Relaxed structures from a DFT study of an interstitial O2 molecule in amorphous In-Zn oxide (In:Zn = 1:3)

They can include metastable forms and reference structures, such as a clean host or a free molecule. Learned potentials proposed many of the starting structures, and made any amorphous part.

A periodic cell (In18O83Zn54, net moment 2 μB), relaxed in r2SCAN:
155
Lattice="12.3486 0 0 0 12.3486 0 0 0 12.3486" pbc="T T T"
Zn 2.707 0.598 0.028
O 6.131 6.933 0.033
O 3.556 5.183 0.134
O 7.357 10.928 0.12
In 12.338 11.604 0.148
In 5.806 1.9 0.296
In 7.162 8.771 0.308
In 11.642 2.305 0.421
O 4.581 0.094 0.548
O 7.899 1.42 0.537
O 1.044 7.432 0.506
O 3.125 2.548 0.668
O 11.559 9.816 0.67
O 0.905 0.957 0.958
Zn 4.558 6.566 1.059
O 9.039 7.984 1.065
O 0.453 3.997 1.328
Zn 12.304 5.914 1.271
O 8.086 5.145 1.514
O 3.512 8.242 1.466
Zn 4.042 3.981 1.655
Zn 9.668 4 1.738
Zn 9.967 9.649 1.67
Zn 1.54 8.591 1.901
O 5.741 2.991 2.099
Zn 7.097 11.261 2.083
Zn 9.019 1.111 2.19
O 10.54 2.301 2.236
O 9.068 11.461 2.215
In 1.659 2.51 2.386
O 6.708 9.287 2.395
Zn 4.063 12.066 2.368
O 2.317 5.896 2.455
Zn 6.636 4.633 2.635
Zn 9 6.631 2.59
O 5.322 6.245 2.905
In 4.832 8.584 3.048
O 12.199 6.744 3.105
O 5.926 12.31 3.174
O 2.663 0.79 3.304
O 10.055 5.029 3.346
O 1.014 9.608 3.339
O 3.271 3.632 3.431
O 3.888 10.46 3.431
Zn 6.558 1.79 3.486
O 2.599 6.514 3.467
O 11.809 12.248 3.458
O 10.06 9.332 3.6
Zn 1.226 11.678 3.78
Zn 11.331 1.691 3.94
O 8.399 1.76 3.928
Zn 8.064 9.139 3.917
Zn 10.232 11.302 3.91
O 0.482 2.966 4.176
In 12.042 4.963 4.181
O 8.17 7.255 4.275
In 11.794 8.377 4.365
Zn 3.747 1.991 4.457
O 7.184 4.575 4.537
Zn 6.412 6.428 4.52
Zn 5.283 11.118 4.645
Zn 2.523 9.434 4.762
Zn 3.337 4.872 4.9
Zn 9.118 4.411 4.975
O 4.071 8.221 4.952
O 5.575 2.08 5.155
O 6.763 9.95 5.223
O 1.501 5.154 5.474
O 1.801 11.143 5.577
Zn 8.796 1.442 5.768
O 10.803 1.603 5.833
O 1.013 8.482 5.829
O 9.683 11.282 5.771
Zn 1.352 3.166 5.962
O 10.886 4.743 5.957
O 10.509 7.816 6.053
O 2.91 2.045 6.244
Zn 5.471 8.753 6.2
In 6.476 3.648 6.264
O 4.503 4.559 6.379
O 6.381 6.989 6.351
Zn 8.391 7.501 6.356
Zn 5.678 0.712 6.493
Zn 1.472 6.79 6.545
Zn 7.881 10.902 6.542
O 4.594 11.492 6.485
Zn 2.786 0.092 6.597
O 8.595 3.302 6.675
Zn 10.213 9.548 6.808
Zn 10.967 12.332 6.938
O 7.582 0.449 6.979
Zn 0.911 10.171 6.989
In 11.068 3.109 7.314
Zn 10.723 6.221 7.328
O 8.406 9.303 7.581
Zn 3.82 3.078 7.684
In 4.985 6.21 7.679
O 11.509 10.634 7.732
O 0.866 3.285 7.881
O 8.793 6.315 7.869
O 2.901 6.44 7.904
O 4.78 8.71 8.02
O 5.203 1.661 8.128
O 0.171 6.438 8.059
O 1.778 0.005 8.215
O 6.462 4.237 8.276
Zn 5.034 10.601 8.258
O 11.136 1.289 8.479
Zn 1.632 5.047 8.66
O 1.548 9.342 8.688
In 8.499 4.321 8.764
Zn 3.083 8.184 8.806
O 10.586 4.396 8.886
In 7.116 0.928 9.028
Zn 0.084 8.047 8.975
O 6.655 11.184 9.24
In 0.76 1.487 9.274
Zn 7.716 7.012 9.364
Zn 8.214 9.975 9.444
O 3.587 3.904 9.454
Zn 4.106 1.018 9.586
O 5.796 6.389 9.582
O 8.578 2.239 9.737
Zn 11.061 10.628 9.686
O 4.012 11.345 9.763
In 1.972 11.025 9.88
Zn 5.435 4.336 10.003
Zn 10.143 0.955 10.087
O 9.329 11.478 10.102
O 11.24 8.76 10.2
O 0.109 11.842 10.387
O 2.533 1.439 10.562
O 1.236 5.233 10.59
O 8.5 5.589 10.608
O 5.815 1.052 10.716
O 8.101 8.438 10.666
In 11.438 4.68 10.753
Zn 5.117 7.684 10.771
O 3.159 7.964 10.761
O 0.202 2.808 10.883
In 5.634 11.343 11.229
In 2.367 3.524 11.281
O 6.434 3.682 11.547
Zn 9.429 7.163 11.544
Zn 8.375 2.879 11.603
Zn 2.261 6.513 11.643
O 5.255 9.391 11.739
Zn 11.921 8.258 11.908
O 10.594 0.575 12.036
O 11.122 6.345 12.01
O 10.085 3.642 12.133
Zn 7.254 5.388 12.109
O 2.115 10.89 12.073
Zn 8.876 12.026 12.127
Zn 3.335 9.385 12.211

A periodic cell (In18O83Zn54, net moment 2 μB), relaxed in HSE06:
155
Lattice="12.3486 0 0 0 12.3486 0 0 0 12.3486" pbc="T T T"
Zn 2.693 0.614 0.035
O 6.139 6.937 0.023
O 7.357 10.923 0.111
In 12.338 11.607 0.113
O 3.551 5.188 0.161
In 5.847 1.885 0.292
In 7.166 8.772 0.295
In 11.638 2.295 0.426
O 4.58 0.121 0.543
O 7.914 1.41 0.53
O 1.036 7.435 0.514
O 3.052 2.567 0.684
O 11.563 9.836 0.664
O 0.88 0.937 0.97
Zn 4.571 6.572 1.061
O 9.03 7.983 1.062
Zn 12.289 5.919 1.272
O 0.413 3.995 1.362
O 8.084 5.13 1.516
O 3.519 8.256 1.453
Zn 4.038 3.953 1.649
Zn 9.672 3.986 1.744
Zn 9.977 9.641 1.672
Zn 1.552 8.63 1.872
O 5.741 2.98 2.082
Zn 7.099 11.256 2.074
Zn 9.026 1.093 2.192
O 10.54 2.282 2.233
O 9.066 11.447 2.221
In 1.639 2.516 2.39
O 6.705 9.283 2.379
Zn 4.072 12.092 2.37
O 2.305 5.931 2.517
Zn 6.626 4.628 2.637
Zn 8.983 6.615 2.595
O 5.328 6.253 2.897
In 4.832 8.608 3.024
O 12.175 6.719 3.123
O 5.932 12.312 3.17
O 2.656 0.801 3.297
O 1.013 9.601 3.338
O 3.262 3.634 3.43
O 10.05 5.011 3.355
O 3.892 10.471 3.41
Zn 6.555 1.788 3.498
O 2.563 6.592 3.476
O 11.807 12.248 3.536
O 10.075 9.323 3.6
Zn 1.23 11.68 3.792
O 8.396 1.752 3.925
Zn 8.062 9.134 3.904
Zn 10.229 11.288 3.915
Zn 11.323 1.695 3.955
O 0.476 2.967 4.178
In 12.03 4.945 4.185
O 8.168 7.259 4.281
In 11.802 8.364 4.356
Zn 3.736 1.997 4.455
O 7.171 4.58 4.537
Zn 6.412 6.433 4.518
Zn 5.283 11.111 4.636
Zn 2.529 9.439 4.749
Zn 3.334 4.828 4.925
O 4.096 8.247 4.92
Zn 9.115 4.398 4.977
O 5.57 2.101 5.162
O 6.768 9.954 5.214
O 1.502 5.147 5.463
O 1.811 11.136 5.589
Zn 8.788 1.453 5.773
O 1.018 8.463 5.809
O 9.673 11.297 5.778
O 10.79 1.627 5.855
Zn 1.343 3.164 5.968
O 10.897 4.732 5.965
O 10.521 7.834 6.047
O 2.907 2.053 6.24
Zn 5.478 8.753 6.191
In 6.478 3.667 6.262
O 4.513 4.565 6.4
O 6.369 6.983 6.356
Zn 8.384 7.509 6.371
Zn 5.67 0.736 6.502
Zn 1.462 6.772 6.544
Zn 7.874 10.916 6.536
O 4.609 11.505 6.477
Zn 2.788 0.092 6.603
O 8.581 3.317 6.664
Zn 10.202 9.566 6.797
Zn 10.974 12.34 6.93
O 7.569 0.462 6.987
Zn 0.911 10.13 6.967
In 11.079 3.114 7.332
Zn 10.727 6.232 7.301
O 8.403 9.312 7.575
Zn 3.826 3.076 7.691
In 4.971 6.226 7.674
O 11.526 10.635 7.708
O 0.861 3.287 7.888
O 8.802 6.307 7.866
O 2.9 6.448 7.899
O 4.782 8.723 8.008
O 5.182 1.653 8.147
O 0.167 6.439 8.06
O 1.844 0.061 8.257
O 6.483 4.2 8.281
Zn 5.035 10.613 8.261
O 11.163 1.289 8.481
Zn 1.631 5.054 8.675
O 1.565 9.354 8.685
In 8.506 4.319 8.754
Zn 3.095 8.191 8.806
O 10.578 4.365 8.912
In 7.09 0.941 9.024
Zn 0.11 8.05 8.975
O 6.657 11.2 9.244
In 0.766 1.502 9.29
Zn 7.716 6.995 9.365
Zn 8.209 9.977 9.444
O 3.579 3.908 9.463
Zn 4.087 0.992 9.6
O 5.792 6.38 9.557
O 8.57 2.217 9.725
Zn 11.081 10.621 9.665
O 4.015 11.327 9.782
In 1.975 11.034 9.871
Zn 5.442 4.321 9.988
Zn 10.141 0.942 10.066
O 9.351 11.457 10.1
O 11.27 8.764 10.196
O 0.122 11.844 10.37
O 2.529 1.461 10.581
O 1.232 5.227 10.605
O 8.488 5.575 10.605
O 5.817 1.042 10.721
O 8.098 8.429 10.659
In 11.438 4.665 10.765
Zn 5.13 7.672 10.768
O 3.174 7.943 10.755
O 0.204 2.811 10.899
In 5.64 11.345 11.23
In 2.365 3.531 11.283
O 6.435 3.667 11.545
Zn 8.388 2.868 11.586
Zn 9.415 7.141 11.55
Zn 2.26 6.511 11.661
O 5.273 9.396 11.723
Zn 11.913 8.264 11.914
O 10.603 0.574 12.021
O 11.12 6.339 11.997
O 10.091 3.634 12.136
Zn 7.244 5.374 12.113
O 2.111 10.88 12.054
Zn 8.882 12.017 12.104
Zn 3.353 9.383 12.175

A periodic cell (In18O83Zn54, charge -1, net moment 1 μB), relaxed in r2SCAN:
155
Lattice="12.3486 0 0 0 12.3486 0 0 0 12.3486" pbc="T T T"
Zn 2.698 0.611 0.034
O 6.109 6.935 0.03
O 7.346 10.934 0.135
In 12.338 11.604 0.164
In 5.738 1.955 0.312
In 7.132 8.772 0.32
In 11.637 2.305 0.428
O 1.063 7.433 0.492
O 4.561 0.103 0.57
O 7.85 1.435 0.56
O 11.427 9.866 0.584
O 3.148 2.567 0.681
O 0.902 0.959 0.967
Zn 4.519 6.527 1.046
O 9.013 7.989 1.066
Zn 0.067 5.871 1.247
O 0.471 3.957 1.33
O 8.106 5.148 1.507
O 3.542 8.22 1.474
Zn 9.698 4.024 1.74
Zn 3.923 4.059 1.726
Zn 9.919 9.665 1.676
O 5.692 3.044 2.112
Zn 7.075 11.275 2.097
Zn 8.984 1.138 2.2
O 10.53 2.301 2.25
Zn 1.639 8.171 2.17
O 9.043 11.483 2.246
O 2.573 5.769 2.262
In 1.665 2.473 2.425
O 6.707 9.3 2.413
Zn 4.046 12.034 2.381
Zn 6.641 4.652 2.615
Zn 8.991 6.647 2.582
O 5.425 6.3 2.866
O 12.308 6.765 3.09
In 4.84 8.541 3.067
O 5.905 12.322 3.192
O 2.643 0.728 3.329
O 10.096 5.077 3.334
O 1.026 9.531 3.343
O 2.711 6.389 3.435
O 3.9 10.427 3.445
Zn 6.515 1.82 3.474
O 3.244 3.522 3.513
O 11.815 12.225 3.471
O 10.055 9.325 3.597
Zn 1.226 11.601 3.773
Zn 11.329 1.672 3.949
O 8.358 1.78 3.934
Zn 8.058 9.14 3.927
Zn 10.223 11.299 3.916
O 0.461 2.956 4.189
In 12.079 4.98 4.184
O 8.182 7.256 4.291
In 11.794 8.376 4.373
Zn 3.738 1.938 4.506
O 7.2 4.582 4.526
Zn 6.419 6.429 4.534
Zn 5.278 11.106 4.656
Zn 3.304 5.005 4.788
Zn 2.52 9.392 4.785
Zn 9.124 4.448 4.966
O 4.082 8.209 4.982
O 5.58 2.067 5.181
O 6.765 9.95 5.242
O 1.459 5.132 5.519
O 1.793 11.108 5.592
Zn 8.761 1.478 5.774
O 10.766 1.596 5.838
O 9.688 11.254 5.78
O 10.865 4.745 5.947
O 0.996 8.468 5.865
Zn 1.385 3.17 5.959
O 10.504 7.811 6.059
In 6.45 3.674 6.246
Zn 5.473 8.754 6.226
O 2.898 2.004 6.285
O 4.463 4.573 6.315
O 6.38 6.985 6.366
Zn 8.387 7.503 6.368
Zn 5.69 0.702 6.514
O 4.594 11.493 6.498
Zn 2.771 0.059 6.615
Zn 1.458 6.772 6.56
Zn 7.886 10.903 6.555
O 8.562 3.319 6.689
Zn 10.213 9.535 6.831
O 7.595 0.444 7.005
Zn 0.886 10.159 7.009
Zn 10.933 12.328 6.958
In 11.066 3.111 7.308
Zn 10.713 6.211 7.339
O 8.4 9.305 7.602
Zn 3.83 3.088 7.656
In 4.971 6.175 7.67
O 11.489 10.632 7.764
O 0.848 3.272 7.884
O 8.783 6.323 7.88
O 2.894 6.445 7.918
O 4.776 8.735 8.036
O 5.209 1.665 8.14
O 0.155 6.425 8.079
O 1.753 12.339 8.23
O 6.414 4.275 8.266
Zn 5.025 10.618 8.281
O 11.118 1.291 8.484
Zn 1.632 5.027 8.66
O 1.529 9.336 8.706
In 8.467 4.324 8.764
Zn 3.081 8.193 8.803
O 10.561 4.388 8.883
Zn 0.083 8.026 9.01
In 7.102 0.934 9.055
In 0.747 1.488 9.28
O 6.642 11.195 9.271
O 3.567 3.911 9.418
Zn 7.692 7.021 9.374
Zn 8.199 9.985 9.464
Zn 4.096 1.039 9.592
O 5.767 6.419 9.583
Zn 11.049 10.606 9.727
O 8.562 2.248 9.751
O 3.997 11.369 9.774
In 1.958 11.019 9.895
Zn 5.387 4.39 10.039
Zn 10.137 0.958 10.099
O 9.321 11.482 10.116
O 11.229 8.732 10.229
O 0.092 11.845 10.4
O 2.524 1.459 10.57
O 1.212 5.23 10.583
O 8.495 5.603 10.604
O 5.79 1.069 10.742
O 8.087 8.446 10.677
In 11.416 4.683 10.751
Zn 5.085 7.707 10.787
O 3.134 8.004 10.76
O 0.183 2.807 10.885
In 2.37 3.538 11.287
In 5.606 11.358 11.262
O 6.431 3.701 11.54
Zn 9.448 7.191 11.537
Zn 8.352 2.877 11.625
Zn 2.266 6.515 11.614
O 5.221 9.409 11.772
O 10.575 0.588 12.048
O 11.118 6.334 12.031
Zn 11.934 8.268 11.962
O 10.073 3.636 12.137
Zn 7.255 5.407 12.11
O 2.103 10.912 12.075
Zn 8.864 12.034 12.148
O 3.623 5.166 12.299
Zn 3.273 9.377 12.272

A periodic cell (In18O83Zn54, charge -1, net moment 1 μB), relaxed in HSE06:
155
Lattice="12.3486 0 0 0 12.3486 0 0 0 12.3486" pbc="T T T"
Zn 2.684 0.629 0.043
O 6.126 6.942 0.02
O 7.347 10.929 0.127
In 12.34 11.604 0.128
In 5.792 1.934 0.309
In 7.14 8.774 0.31
In 11.633 2.293 0.432
O 7.872 1.424 0.549
O 1.048 7.432 0.497
O 4.563 0.133 0.566
O 11.436 9.882 0.585
O 3.058 2.584 0.699
O 0.874 0.936 0.981
Zn 4.542 6.539 1.048
O 9.006 7.984 1.068
Zn 0.049 5.877 1.259
O 0.416 3.952 1.36
O 8.102 5.128 1.51
O 3.547 8.227 1.461
Zn 3.916 4.039 1.711
Zn 9.702 4.004 1.747
Zn 9.935 9.65 1.682
O 5.689 3.025 2.092
Zn 1.646 8.198 2.147
Zn 7.078 11.263 2.091
Zn 8.993 1.116 2.204
O 10.529 2.277 2.248
O 2.517 5.788 2.298
O 9.043 11.466 2.253
In 1.642 2.486 2.425
O 6.702 9.291 2.4
Zn 4.054 12.063 2.387
Zn 6.627 4.642 2.615
Zn 8.978 6.623 2.59
O 5.418 6.299 2.863
In 4.835 8.559 3.046
O 12.257 6.742 3.112
O 5.911 12.318 3.188
O 2.636 0.747 3.321
O 10.082 5.046 3.35
O 1.024 9.52 3.349
O 2.685 6.415 3.432
O 3.901 10.435 3.423
Zn 6.512 1.813 3.485
O 3.234 3.539 3.499
O 10.069 9.318 3.603
O 11.816 12.226 3.561
Zn 1.233 11.608 3.788
O 8.355 1.769 3.932
Zn 8.055 9.133 3.915
Zn 10.221 11.286 3.924
Zn 11.325 1.68 3.966
O 0.456 2.961 4.192
In 12.062 4.966 4.195
O 8.181 7.259 4.297
In 11.799 8.363 4.371
Zn 3.725 1.965 4.5
O 7.184 4.584 4.52
Zn 6.422 6.433 4.53
Zn 5.273 11.094 4.648
Zn 3.29 5.012 4.779
Zn 2.523 9.387 4.776
Zn 9.117 4.427 4.972
O 4.106 8.23 4.954
O 5.572 2.086 5.182
O 6.769 9.951 5.235
O 1.45 5.13 5.514
O 1.811 11.1 5.603
Zn 8.753 1.489 5.781
O 9.677 11.274 5.788
O 10.752 1.628 5.861
O 0.998 8.452 5.854
Zn 1.386 3.177 5.963
O 10.87 4.736 5.963
O 10.514 7.829 6.06
In 6.44 3.693 6.234
Zn 5.479 8.747 6.222
O 2.897 2.01 6.279
O 4.461 4.583 6.316
O 6.369 6.975 6.371
Zn 8.381 7.511 6.383
Zn 5.682 0.731 6.521
Zn 7.879 10.914 6.546
O 4.611 11.508 6.491
Zn 2.776 0.061 6.618
Zn 1.449 6.759 6.567
O 8.533 3.336 6.675
Zn 10.202 9.556 6.822
Zn 10.944 12.34 6.947
O 7.58 0.455 7.011
Zn 0.893 10.126 6.992
In 11.089 3.119 7.329
Zn 10.719 6.224 7.32
O 8.398 9.314 7.596
Zn 3.835 3.092 7.656
In 4.965 6.172 7.667
O 11.51 10.637 7.737
O 0.852 3.275 7.892
O 8.791 6.317 7.882
O 2.901 6.452 7.915
O 4.784 8.752 8.03
O 0.154 6.426 8.089
O 5.196 1.668 8.159
O 1.814 0.04 8.265
O 6.423 4.268 8.255
Zn 5.029 10.632 8.283
O 11.148 1.294 8.485
In 8.47 4.324 8.743
Zn 1.638 5.037 8.679
O 1.556 9.349 8.704
Zn 3.102 8.196 8.805
O 10.552 4.36 8.907
Zn 0.115 8.035 9.01
In 7.082 0.938 9.05
In 0.758 1.501 9.294
O 6.646 11.208 9.278
O 3.564 3.915 9.424
Zn 7.689 7.004 9.379
Zn 8.197 9.985 9.464
Zn 4.087 1.02 9.606
O 5.76 6.413 9.566
O 8.552 2.231 9.731
Zn 11.071 10.608 9.701
O 4.005 11.359 9.79
In 1.968 11.03 9.885
Zn 5.399 4.375 10.022
Zn 10.137 0.951 10.077
O 9.341 11.468 10.108
O 11.264 8.746 10.221
O 0.109 11.849 10.382
O 2.526 1.482 10.584
O 1.215 5.22 10.602
O 8.479 5.583 10.599
O 5.799 1.058 10.746
O 8.087 8.437 10.672
In 11.419 4.668 10.762
Zn 5.097 7.699 10.787
O 3.147 7.98 10.761
O 0.184 2.807 10.896
In 2.371 3.544 11.287
In 5.609 11.359 11.264
O 6.433 3.684 11.536
Zn 9.429 7.16 11.547
Zn 8.368 2.87 11.602
Zn 2.268 6.509 11.642
O 5.236 9.414 11.763
O 10.584 0.586 12.029
O 11.116 6.329 12.012
Zn 11.922 8.274 11.963
O 10.08 3.627 12.139
Zn 7.246 5.391 12.114
O 2.104 10.911 12.052
Zn 8.871 12.024 12.122
Zn 3.286 9.376 12.244
O 3.624 5.164 12.339

A periodic cell (In18O83Zn54, charge -2), relaxed in r2SCAN:
155
Lattice="12.3486 0 0 0 12.3486 0 0 0 12.3486" pbc="T T T"
O 6.086 6.908 0.029
Zn 3.207 9.498 0.111
O 7.275 10.924 0.096
In 12.335 11.652 0.124
In 5.837 1.895 0.231
In 7.082 8.76 0.213
In 11.655 2.33 0.416
O 4.533 0.221 0.462
O 7.932 1.404 0.483
O 0.986 7.422 0.489
O 11.427 9.893 0.513
O 3.158 2.778 0.744
O 8.998 8.045 0.878
O 0.929 1.029 0.958
Zn 4.535 6.137 0.97
Zn 12.287 5.916 1.248
O 0.396 4.023 1.411
O 8.138 4.996 1.456
O 3.415 7.584 1.584
Zn 9.911 9.669 1.592
Zn 9.841 4.083 1.69
O 3.458 10.208 1.918
Zn 4.285 3.779 2.009
Zn 9.028 1.092 2.117
Zn 7.065 11.121 2.083
O 9.011 11.415 2.135
O 5.893 2.608 2.19
Zn 8.914 6.677 2.238
Zn 1.621 8.144 2.178
Zn 3.939 12 2.249
O 10.498 2.334 2.253
In 1.674 2.518 2.399
O 6.666 9.149 2.368
O 5.329 5.355 2.558
Zn 6.928 4.193 2.686
In 4.645 8.723 2.747
O 10.285 5.363 3.084
O 0.264 6.78 3.141
O 5.734 12.007 3.172
O 2.666 0.709 3.324
O 0.955 9.524 3.344
O 11.736 12.2 3.328
O 9.989 9.241 3.506
Zn 6.543 1.407 3.572
O 3.175 3.517 3.567
Zn 1.149 11.617 3.695
Zn 10.132 11.275 3.843
O 8.378 1.26 3.946
Zn 11.321 1.638 3.922
Zn 8.028 8.915 3.931
O 8.042 6.978 3.973
In 12.143 4.961 4.134
O 0.45 2.924 4.176
Zn 6.215 6.249 4.348
In 11.721 8.329 4.334
O 4.19 6.762 4.36
Zn 3.747 1.907 4.531
O 7.325 4.511 4.587
O 4.184 9.53 4.598
Zn 9.117 5.309 4.742
Zn 3.365 5.012 4.772
Zn 5.364 11.052 4.784
Zn 2.3 9.395 4.851
O 5.618 2.047 5.164
O 6.886 9.844 5.237
O 1.505 5.14 5.452
O 1.685 11.198 5.55
O 3.668 7.216 5.699
O 9.778 11.199 5.73
Zn 8.777 1.515 5.777
O 10.782 1.59 5.799
O 10.734 4.838 5.802
Zn 1.381 3.18 5.945
O 10.296 7.772 5.943
O 0.865 8.505 5.892
Zn 5.236 8.668 6.044
O 6.353 7.022 6.226
O 2.888 2.009 6.287
In 6.542 3.656 6.321
O 4.529 4.489 6.327
Zn 5.739 0.729 6.55
Zn 1.588 6.81 6.502
Zn 7.953 10.889 6.472
O 4.583 11.577 6.522
Zn 2.753 0.073 6.598
Zn 8.145 7.651 6.637
Zn 10.251 9.496 6.764
O 8.569 3.142 6.927
O 7.637 0.38 6.999
Zn 0.834 10.279 7.027
Zn 10.915 12.34 6.959
In 10.909 3.161 7.221
Zn 10.626 6.242 7.309
In 4.863 6.224 7.55
Zn 3.877 3.089 7.625
O 8.458 9.359 7.622
O 0.734 3.318 7.812
O 11.42 10.622 7.783
O 8.718 6.33 7.929
O 0.091 6.479 7.943
O 4.66 8.777 7.902
O 5.304 1.722 8.142
O 2.81 6.454 8.077
O 1.656 0.001 8.169
Zn 5.006 10.614 8.247
O 6.405 4.382 8.304
O 11.082 1.336 8.448
Zn 1.498 5.049 8.597
O 1.478 9.38 8.67
In 8.433 4.294 8.835
O 10.536 4.447 8.841
Zn 3.054 8.248 8.846
Zn 0.05 8.054 8.922
In 7.192 0.879 9.047
In 0.728 1.56 9.217
O 3.524 3.861 9.35
O 6.606 11.155 9.257
Zn 7.511 6.947 9.407
O 5.594 6.519 9.532
Zn 8.169 9.997 9.451
Zn 4.151 1.121 9.59
Zn 11.001 10.586 9.734
O 3.961 11.434 9.705
O 8.597 2.228 9.803
In 1.915 11.066 9.858
Zn 10.205 0.959 10.116
Zn 5.242 4.535 10.083
O 9.278 11.512 10.123
O 11.154 8.681 10.182
O 0.005 11.891 10.339
O 2.534 1.526 10.53
O 1.12 5.288 10.52
O 8.438 5.601 10.617
O 8.023 8.438 10.591
O 5.859 1.022 10.681
In 11.404 4.705 10.709
O 2.984 8.228 10.818
O 0.203 2.834 10.873
Zn 4.873 7.638 10.899
In 2.407 3.633 11.235
In 5.521 11.326 11.223
Zn 9.468 7.261 11.339
O 6.382 3.699 11.534
Zn 2.174 6.621 11.513
Zn 8.378 2.909 11.628
O 3.657 5.327 11.791
O 5.145 9.384 11.812
Zn 11.91 8.28 11.918
O 11.05 6.349 12.007
O 2.022 11.047 11.971
O 10.584 0.599 12.083
O 10.115 3.646 12.093
Zn 7.219 5.379 12.13
Zn 8.827 12.019 12.1
Zn 2.68 0.688 12.321

A periodic cell (In18O83Zn54, charge -2), relaxed in HSE06:
155
Lattice="12.3486 0 0 0 12.3486 0 0 0 12.3486" pbc="T T T"
O 6.083 6.904 0.039
Zn 3.205 9.524 0.075
O 7.276 10.912 0.081
In 12.335 11.654 0.087
In 5.873 1.869 0.228
In 7.08 8.756 0.198
O 4.538 0.235 0.443
In 11.653 2.318 0.415
O 7.945 1.387 0.476
O 0.966 7.418 0.507
O 11.431 9.911 0.518
O 3.109 2.758 0.745
O 8.986 8.042 0.877
O 0.904 1.011 0.97
Zn 4.53 6.17 1.019
Zn 12.275 5.908 1.254
O 0.369 4.012 1.422
O 8.133 4.973 1.46
O 3.418 7.615 1.629
Zn 9.918 9.661 1.595
Zn 9.846 4.07 1.689
O 3.45 10.253 1.879
Zn 4.272 3.748 1.987
Zn 9.038 1.078 2.119
Zn 7.071 11.122 2.066
O 9.012 11.406 2.138
O 10.501 2.321 2.246
O 5.889 2.593 2.172
Zn 8.893 6.659 2.231
Zn 1.611 8.126 2.193
Zn 3.95 12.036 2.238
O 6.666 9.155 2.349
In 1.656 2.519 2.395
O 5.305 5.328 2.574
Zn 6.905 4.191 2.689
In 4.647 8.807 2.702
O 10.29 5.354 3.079
O 0.247 6.775 3.163
O 5.74 12.005 3.17
O 2.662 0.719 3.32
O 0.957 9.517 3.353
O 11.737 12.205 3.389
O 3.159 3.515 3.55
O 10.003 9.24 3.511
Zn 6.533 1.41 3.579
Zn 1.154 11.623 3.705
Zn 10.136 11.266 3.85
O 8.369 1.282 3.937
Zn 11.319 1.651 3.928
Zn 8.03 8.909 3.924
O 8.03 6.979 3.963
In 12.141 4.961 4.141
O 0.447 2.938 4.171
In 11.73 8.33 4.337
Zn 6.206 6.249 4.362
O 4.183 6.75 4.412
Zn 3.738 1.925 4.529
O 7.323 4.516 4.59
O 4.193 9.52 4.573
Zn 9.119 5.306 4.726
Zn 3.373 4.997 4.76
Zn 2.308 9.4 4.844
Zn 5.37 11.043 4.781
O 5.617 2.069 5.169
O 6.892 9.842 5.237
O 1.511 5.141 5.443
O 1.702 11.194 5.559
O 3.687 7.224 5.707
O 9.761 11.222 5.738
Zn 8.778 1.516 5.772
O 10.78 1.608 5.808
O 10.74 4.84 5.799
Zn 1.381 3.187 5.942
O 10.312 7.793 5.934
O 0.875 8.5 5.885
Zn 5.241 8.671 6.04
O 6.351 7.021 6.246
O 2.891 2.022 6.286
In 6.556 3.672 6.318
O 4.546 4.501 6.347
Zn 1.6 6.807 6.494
Zn 7.944 10.902 6.475
O 4.594 11.588 6.512
Zn 2.753 0.083 6.6
Zn 5.723 0.757 6.558
Zn 8.128 7.66 6.681
Zn 10.231 9.518 6.752
O 8.582 3.157 6.912
Zn 10.932 0 6.954
O 7.62 0.395 7.001
Zn 0.843 10.247 7.012
In 10.908 3.166 7.222
Zn 10.628 6.26 7.279
In 4.832 6.25 7.542
Zn 3.886 3.099 7.63
O 8.454 9.371 7.625
O 0.726 3.329 7.806
O 11.438 10.62 7.758
O 8.731 6.327 7.938
O 0.08 6.5 7.938
O 4.658 8.785 7.899
O 2.796 6.454 8.086
O 1.678 0.052 8.183
O 5.293 1.72 8.16
Zn 5.001 10.624 8.246
O 6.456 4.346 8.304
O 11.099 1.345 8.443
Zn 1.439 5.079 8.594
O 1.501 9.403 8.676
In 8.465 4.287 8.825
O 10.549 4.426 8.858
Zn 0.076 8.072 8.923
Zn 3.06 8.25 8.86
In 7.173 0.885 9.039
In 0.727 1.589 9.219
O 6.608 11.163 9.256
O 3.573 3.833 9.386
Zn 7.497 6.916 9.418
O 5.58 6.489 9.515
Zn 8.161 9.992 9.462
Zn 4.147 1.12 9.614
Zn 11.018 10.58 9.713
O 3.962 11.432 9.713
O 8.593 2.206 9.787
In 1.914 11.105 9.837
Zn 5.322 4.464 10.018
Zn 10.208 0.944 10.097
O 9.295 11.491 10.12
O 11.182 8.687 10.182
O 0.003 11.899 10.319
O 2.522 1.542 10.531
O 1.118 5.272 10.524
O 8.419 5.577 10.619
O 8.014 8.418 10.587
O 5.871 1.009 10.683
In 11.412 4.686 10.722
O 2.992 8.198 10.827
O 0.198 2.83 10.881
Zn 4.869 7.595 10.915
In 2.429 3.644 11.233
In 5.524 11.321 11.216
Zn 9.447 7.226 11.347
O 6.392 3.672 11.537
Zn 2.161 6.61 11.549
Zn 8.393 2.889 11.612
O 5.153 9.381 11.796
O 3.6 5.318 11.898
Zn 11.895 8.285 11.931
O 2.012 11.061 11.937
O 11.048 6.338 11.995
O 10.591 0.597 12.071
O 10.12 3.636 12.092
Zn 7.2 5.36 12.141
Zn 8.832 12.01 12.08
Zn 2.668 0.711 12.321
